Relaxed surfaces of AsFBa2 (P21/c)

Miller indices refer to the conventional cell with roughly a = 7.4 Å, b = 8.2 Å, c = 7.8 Å, beta = 97.5°. A slab's termination, or an adsorbate's site, needn't be the most stable one. Unless it was free, the lattice is the bulk crystal's, which may come from another functional.

A (001) slab (8 As, 16 Ba and 8 F atoms), relaxed in r2SCAN+rVV10:
32
Lattice="7.6508 0 0 0 8.3751 0 0 0 30.466" pbc="T T F"
Ba 3.581 1.885 7.802
As 2.668 4.603 8.978
F 1.615 1.234 9.175
Ba 7.484 3.205 9.793
Ba 0.736 7.286 9.796
As 5.543 0.648 9.945
F 6.905 5.467 10.926
Ba 4.378 6.165 11.108
Ba 3.098 2.218 11.492
F 0.608 2.9 12.298
As 1.976 7.833 12.834
Ba 6.632 0.969 13.288
Ba 0.049 5.19 13.525
As 4.763 3.699 13.797
F 6.151 7.108 14.588
Ba 3.645 6.416 15.166
Ba 2.33 1.959 15.3
F 7.474 1.267 15.878
As 1.211 4.677 16.669
Ba 5.926 3.185 16.941
Ba 6.993 7.406 17.178
As 3.999 0.542 17.632
F 5.366 5.475 18.168
Ba 2.877 6.157 18.974
Ba 1.597 2.21 19.358
F 6.721 2.908 19.54
As 0.431 7.727 20.521
Ba 5.238 1.089 20.67
Ba 6.141 5.17 20.673
F 4.36 7.141 21.291
As 3.306 3.772 21.488
Ba 2.393 6.49 22.664
